Relaxed structures: Pm-3m ScPt(110) on Fm-3m MgO(100)

6 cells of ScPt(110) on 10 of MgO(100), with [001] along [01-2]; the film is strained by +0.8% and −5.0% in the plane and +2.7% along its normal. The learned potential PET-MAD placed the film on the substrate, for up to three pairs of terminations. DFT then relaxed up to 6 Å on each side of the interface, with the rest of the substrate held and the rest of the film rigid, and the same atoms of each slab alone.

The interface (90 Mg, 90 O, 30 Pt and 30 Sc atoms), relaxed in r2SCAN+rVV10:
240
Lattice="2.9591 8.8772 0 -8.8772 2.9591 0 0 0 43.2" pbc="T T F"
O -4.441 1.479 7.132
O -1.482 1.479 7.132
Mg -5.921 2.959 7.147
Mg -2.962 2.959 7.147
Mg -0.003 2.959 7.147
O -7.4 4.438 7.132
O -4.441 4.438 7.132
O -1.482 4.438 7.132
O 1.477 4.438 7.132
Mg -5.921 5.918 7.147
Mg -2.962 5.918 7.147
Mg -0.003 5.918 7.147
O -4.441 7.397 7.132
O -1.482 7.397 7.132
O 1.477 7.397 7.132
Mg -5.921 8.877 7.147
Mg -2.962 8.877 7.147
Mg -0.003 8.877 7.147
Mg 2.956 8.877 7.147
O -4.441 10.357 7.132
Mg -4.441 1.479 9.236
Mg -1.482 1.479 9.236
Mg -7.4 4.439 9.236
Mg -4.441 4.439 9.236
Mg -1.482 4.439 9.236
Mg 1.477 4.439 9.236
Mg -4.441 7.397 9.236
Mg -1.482 7.397 9.236
Mg 1.477 7.397 9.236
Mg -4.441 10.357 9.236
O -5.921 2.959 9.255
O -2.962 2.959 9.255
O -0.003 2.958 9.255
O -5.921 5.918 9.255
O -2.962 5.918 9.255
O -0.003 5.918 9.255
O -5.921 8.877 9.255
O -2.962 8.877 9.255
O -0.003 8.877 9.255
O 2.956 8.877 9.255
O -1.481 1.479 11.348
Mg -5.92 2.959 11.33
Mg -2.961 2.959 11.33
Mg -0.002 2.959 11.33
O -7.399 4.438 11.348
O -4.44 4.438 11.348
O -1.481 4.438 11.348
O 1.478 4.438 11.348
Mg -5.92 5.918 11.33
Mg -2.961 5.918 11.33
Mg -0.002 5.918 11.33
O -4.44 7.397 11.348
O -1.481 7.397 11.348
O 1.478 7.397 11.348
Mg -5.92 8.877 11.33
Mg -2.961 8.877 11.33
Mg -0.002 8.877 11.33
Mg 2.957 8.877 11.33
O -4.44 10.356 11.348
O -1.481 10.356 11.348
O 0 0 13.43
Mg -4.439 1.48 13.43
Mg -1.48 1.48 13.43
O -5.918 2.959 13.43
O -2.959 2.959 13.43
O 0 2.959 13.43
Mg -7.398 4.439 13.43
Mg -4.439 4.439 13.43
Mg -1.48 4.439 13.43
Mg 1.48 4.439 13.43
O -5.918 5.918 13.43
O -2.959 5.918 13.43
O 0 5.918 13.43
Mg -4.439 7.398 13.43
Mg -1.479 7.398 13.43
Mg 1.48 7.398 13.43
O -5.918 8.877 13.43
O -2.959 8.877 13.43
O 0 8.877 13.43
Mg -4.439 10.357 13.43
Mg 0 0 15.523
O -4.439 1.48 15.523
O -1.48 1.48 15.523
Mg -5.918 2.959 15.523
Mg -2.959 2.959 15.523
Mg 0 2.959 15.523
O -7.398 4.439 15.523
O -4.439 4.439 15.523
O -1.48 4.439 15.523
O 1.48 4.439 15.523
Mg -5.918 5.918 15.523
Mg -2.959 5.918 15.523
Mg 0 5.918 15.523
O -4.439 7.398 15.523
O -1.479 7.398 15.523
O 1.48 7.398 15.523
Mg -5.918 8.877 15.523
Mg -2.959 8.877 15.523
Mg 0 8.877 15.523
O -4.439 10.357 15.523
O 0 0 17.615
Mg -4.439 1.479 17.615
Mg -1.48 1.48 17.615
O -5.918 2.959 17.615
O -2.959 2.959 17.615
O 0 2.959 17.615
Mg -7.398 4.439 17.615
Mg -4.439 4.439 17.615
Mg -1.48 4.439 17.615
Mg 1.48 4.439 17.615
O -5.918 5.918 17.615
O -2.959 5.918 17.615
O 0 5.918 17.615
Mg -4.439 7.398 17.615
Mg -1.479 7.398 17.615
Mg 1.48 7.398 17.615
O -5.918 8.877 17.615
O -2.959 8.877 17.615
O 0 8.877 17.615
Mg -4.439 10.357 17.615
O -4.44 1.486 19.712
O -1.468 1.484 19.719
Mg -8.875 2.961 19.716
Mg -5.929 2.954 19.712
Mg -2.947 2.963 19.712
Mg -0.002 2.957 19.716
O -7.409 4.433 19.719
O -4.437 4.432 19.712
O -1.474 4.439 19.719
O 1.472 4.434 19.715
Mg -5.924 5.912 19.709
Mg -2.953 5.924 19.72
Mg -0.002 5.922 19.715
O -4.44 7.39 19.717
O -1.478 7.404 19.717
O 1.487 7.402 19.715
Mg -5.916 8.873 19.715
Mg -2.965 8.871 19.72
Mg 0.006 8.883 19.709
O -4.444 10.356 19.719
Mg -1.46 1.511 21.832
O -5.957 2.931 21.819
O -2.92 2.986 21.819
Mg -7.417 4.406 21.832
Mg -4.43 4.444 21.776
Mg 1.465 4.423 21.798
Mg -1.468 4.46 21.829
O -5.946 5.882 21.772
O -2.941 5.926 21.835
O -0.011 5.91 21.807
Mg -4.439 7.397 21.83
Mg -1.478 7.397 21.83
Mg 1.495 7.412 21.798
O -5.907 8.885 21.807
O -2.976 8.868 21.835
O 0.028 8.912 21.772
Mg -4.449 10.334 21.829
Mg -1.488 10.35 21.776
O -0.016 2.94 21.894
O -8.861 2.977 21.894
O -4.458 4.447 23.771
Mg -5.921 5.858 23.801
O -7.384 7.351 23.8
O 1.466 7.442 23.8
Mg 0.004 8.936 23.801
O -1.459 10.347 23.771
Mg -5.816 2.871 23.906
Mg -3.061 3.046 23.906
Mg 0.088 5.974 23.922
O -4.521 7.356 23.924
O -1.396 7.438 23.925
Mg -6.006 8.819 23.922
Mg -3.035 5.97 24.032
Mg -2.883 8.825 24.032
O -1.569 1.625 24.175
Mg 0.061 3.016 24.158
O -7.308 4.291 24.175
O -1.472 4.575 24.231
Mg 2.899 8.818 24.157
O -4.446 10.219 24.232
Sc -1.976 1.948 26.415
Sc -6.903 3.963 26.416
Sc -1.365 4.981 26.419
Sc -4.554 9.808 26.419
Sc -5.588 6.815 26.685
Sc -0.333 7.973 26.682
Pt -4.052 4.377 26.768
Pt 1.479 5.915 26.811
Pt -1.867 10.41 26.768
Pt 0.537 3.095 26.927
Pt -2.96 7.393 26.861
Pt 2.421 8.734 26.927
Pt -1.716 3.66 28.949
Pt -6.179 5.199 28.945
Pt 0.26 9.589 28.945
Sc -4.439 2.955 28.966
Sc -3.449 5.868 29.004
Pt -0.774 6.623 29.003
Pt -5.146 8.165 29.004
Sc -2.47 8.919 29.004
Pt -4.204 11.127 28.95
Sc -0.001 1.475 29.051
Sc 0.98 4.479 29.08
Sc 1.977 7.349 29.08
Sc -2.218 2.215 31.411
Pt 0.494 2.954 31.411
Sc -6.657 3.694 31.411
Pt -3.944 4.434 31.411
Sc -1.232 5.174 31.411
Pt 1.481 5.913 31.411
Sc -5.67 6.653 31.411
Pt -2.958 7.393 31.411
Sc -0.246 8.133 31.411
Pt 2.467 8.873 31.411
Sc -4.684 9.612 31.411
Pt -1.972 10.352 31.411
Sc 0.002 1.474 33.751
Sc -4.437 2.953 33.751
Pt -1.724 3.694 33.823
Sc 0.988 4.433 33.751
Pt -6.163 5.174 33.823
Sc -3.45 5.912 33.751
Pt -0.738 6.653 33.823
Sc 1.974 7.392 33.751
Pt -5.177 8.133 33.823
Sc -2.464 8.871 33.751
Pt 0.248 9.612 33.823
Pt -4.19 11.092 33.823
Pt 0.49 2.955 35.921
Pt -3.948 4.435 35.921
Pt 1.477 5.914 35.921
Pt -2.962 7.394 35.921
Pt 2.463 8.873 35.921
Pt -1.976 10.353 35.921
Sc -2.22 2.215 36.158
Sc -6.658 3.695 36.158
Sc -1.233 5.174 36.158
Sc -5.672 6.654 36.158
Sc -0.247 8.133 36.158
Sc -4.686 9.613 36.158

The strained slab of Pm-3m ScPt(110) alone (30 Pt and 30 Sc atoms), relaxed in r2SCAN+rVV10:
60
Lattice="2.9591 8.8772 0 -8.8772 2.9591 0 0 0 23.04" pbc="T T F"
Sc -2.218 2.208 6.695
Sc -6.657 3.688 6.695
Sc -1.232 5.167 6.695
Sc -5.67 6.646 6.695
Sc -0.246 8.126 6.695
Sc -4.684 9.606 6.695
Pt 0.494 2.948 6.959
Pt -3.944 4.427 6.96
Pt 1.481 5.907 6.959
Pt -2.958 7.386 6.959
Pt 2.468 8.866 6.959
Pt -1.971 10.345 6.96
Sc -0.001 1.469 9.131
Sc -4.44 2.949 9.131
Pt -1.725 3.687 9.063
Sc 0.985 4.428 9.131
Pt -6.163 5.167 9.064
Sc -3.454 5.907 9.131
Pt -0.739 6.646 9.063
Sc 1.971 7.387 9.131
Pt -5.177 8.126 9.063
Sc -2.467 8.867 9.131
Pt 0.248 9.605 9.063
Pt -4.191 11.086 9.064
Sc -2.243 2.216 11.523
Pt 0.47 2.956 11.523
Sc -6.681 3.696 11.523
Pt -3.969 4.435 11.523
Sc -1.256 5.175 11.523
Pt 1.456 5.915 11.523
Sc -5.695 6.655 11.523
Pt -2.982 7.394 11.523
Sc -0.27 8.134 11.523
Pt 2.443 8.874 11.523
Sc -4.709 9.614 11.523
Pt -1.996 10.353 11.523
Sc -0.023 1.475 13.863
Sc -4.461 2.955 13.863
Pt -1.749 3.696 13.935
Sc 0.964 4.434 13.863
Pt -6.187 5.175 13.935
Sc -3.475 5.914 13.863
Pt -0.762 6.655 13.935
Sc 1.95 7.393 13.863
Pt -5.201 8.134 13.935
Sc -2.489 8.873 13.863
Pt 0.224 9.614 13.935
Pt -4.215 11.093 13.935
Pt 0.466 2.957 16.032
Pt -3.973 4.436 16.032
Pt 1.452 5.916 16.032
Pt -2.986 7.395 16.032
Pt 2.439 8.875 16.032
Pt -2 10.354 16.032
Sc -2.244 2.216 16.269
Sc -6.683 3.696 16.269
Sc -1.258 5.176 16.269
Sc -5.696 6.655 16.269
Sc -0.271 8.135 16.269
Sc -4.71 9.614 16.269
